Relaxed crystal structures

AcPd2Tl (Pmma), relaxed in r2SCAN:
{"group": "Pmma", "cell": {"a": 5.807, "b": 4.397, "c": 7.478}, "sites": [["Ac", "2e", 0.25, 0, 0.2563], ["Pd", "2b", 0, 0.5, 0], ["Pd", "2e", 0.25, 0, 0.852], ["Tl", "2f", 0.25, 0.5, 0.6319]]}

Pd2CuCd (P4/mmm), relaxed in r2SCAN:
{"group": "P4/mmm", "cell": {"a": 3.053, "c": 6.447}, "sites": [["Pd", "2g", 0, 0, 0.2247], ["Cu", "1c", 0.5, 0.5, 0], ["Cd", "1d", 0.5, 0.5, 0.5]]}

Pd2CuCd (P4/mmm), relaxed in PBEsol:
{"group": "P4/mmm", "cell": {"a": 3.017, "c": 6.455}, "sites": [["Pd", "2g", 0, 0, 0.2245], ["Cu", "1c", 0.5, 0.5, 0], ["Cd", "1d", 0.5, 0.5, 0.5]]}

Sr3Pd3In (Cmcm), relaxed in r2SCAN:
{"group": "Cmcm", "cell": {"a": 4.492, "b": 11.33, "c": 14.557}, "sites": [["Sr", "4c", 0, 0.0105, 0.25], ["Sr", "8f", 0, 0.2887, 0.1058], ["Pd", "4c", 0, 0.7074, 0.25], ["Pd", "8f", 0, 0.4234, 0.5887], ["In", "4a", 0, 0, 0]]}

Y3Pd2Au3 (P-62m), relaxed in r2SCAN:
{"group": "P-62m", "cell": {"a": 7.307, "c": 3.676}, "sites": [["Y", "3f", 0.3902, 0, 0], ["Pd", "2d", "1/3", "2/3", 0.5], ["Au", "3g", 0.764, 0, 0.5]]}

Y3Pd2Au3 (P4/mmm), relaxed in r2SCAN:
{"group": "P4/mmm", "cell": {"a": 3.652, "c": 12.385}, "sites": [["Y", "1a", 0, 0, 0], ["Y", "2h", 0.5, 0.5, 0.3583], ["Pd", "2g", 0, 0, 0.2452], ["Au", "2h", 0.5, 0.5, 0.1223], ["Au", "1b", 0, 0, 0.5]]}

BaPd2In2 (P4/nmm), relaxed in r2SCAN:
{"group": "P4/nmm", "origin": 2, "cell": {"a": 4.838, "c": 10.575}, "sites": [["Ba", "2c", 0.25, 0.25, 0.237], ["Pd", "2a", 0.75, 0.25, 0], ["Pd", "2c", 0.25, 0.25, 0.6247], ["In", "2b", 0.75, 0.25, 0.5], ["In", "2c", 0.25, 0.25, 0.883]]}

Pd2CuCd (I4/mmm), relaxed in r2SCAN:
{"group": "I4/mmm", "cell": {"a": 4.209, "c": 6.824}, "sites": [["Cd", "2a", 0, 0, 0], ["Cu", "2b", 0, 0, 0.5], ["Pd", "4d", 0, 0.5, 0.25]]}
